Relaxed structures from a DFT study of the gas-phase reaction HfCp2Cl2 + SiH(NH2)3 → HfHCpCl2 + Si(NH2)3(cyclo[CHCHCHCHCH]); second reactant: a molecular model of a hydride on nitride, surface modeled: silicon nitride

They can include metastable forms and fragments. Learned potentials proposed many of the starting structures.

A free molecule (5 C, 2 Cl, 6 H and 1 Hf atoms, singlet), relaxed in ωB97X-D3(BJ):
14
pbc="F F F"
Hf 1.323 0.225 -0.172
C -0.948 1.008 0.439
H -1.063 2.053 0.731
C -1.048 0.493 -0.88
H -1.28 1.066 -1.776
C -0.786 -0.901 -0.823
H -0.756 -1.584 -1.673
C -0.527 -1.247 0.528
H -0.274 -2.241 0.896
C -0.627 -0.065 1.309
H -0.462 0.011 2.384
Cl 2.403 1.567 1.426
Cl 2.673 -1.627 -0.691
H 1.374 1.242 -1.698

The products' complex (10 C, 2 Cl, 17 H, 1 Hf, 3 N and 1 Si atoms, singlet), relaxed in ωB97X-D3(BJ):
34
pbc="F F F"
Hf 0.108 0.368 2.008
C -1.509 1.333 3.628
H -1.568 2.419 3.693
C -2.267 0.503 2.765
H -3.028 0.835 2.063
C -1.841 -0.834 2.964
H -2.203 -1.713 2.43
C -0.852 -0.833 3.985
H -0.32 -1.708 4.356
C -0.647 0.501 4.394
H 0.072 0.844 5.137
C -0.149 -0.834 -1.747
H -0.795 -0.927 -0.86
C -0.87 -0.71 -3.049
H -1.662 0.016 -3.241
C -0.337 -1.587 -3.936
H -0.628 -1.699 -4.983
C 0.7 -2.371 -3.266
H 1.289 -3.162 -3.736
C 0.793 -1.97 -1.971
H 1.45 -2.379 -1.201
Cl 1.596 2.092 2.824
Cl 1.003 -1.868 1.667
N 0.048 2.257 -1.54
H -0.625 2.471 -0.82
H -0.199 2.664 -2.429
Si 0.852 0.752 -1.511
H -0.996 1.003 0.676
N 1.527 0.674 0.143
H 2.02 1.542 0.34
H 2.212 -0.074 0.219
N 2.058 0.785 -2.708
H 2.259 -0.021 -3.276
H 2.509 1.629 -3.018
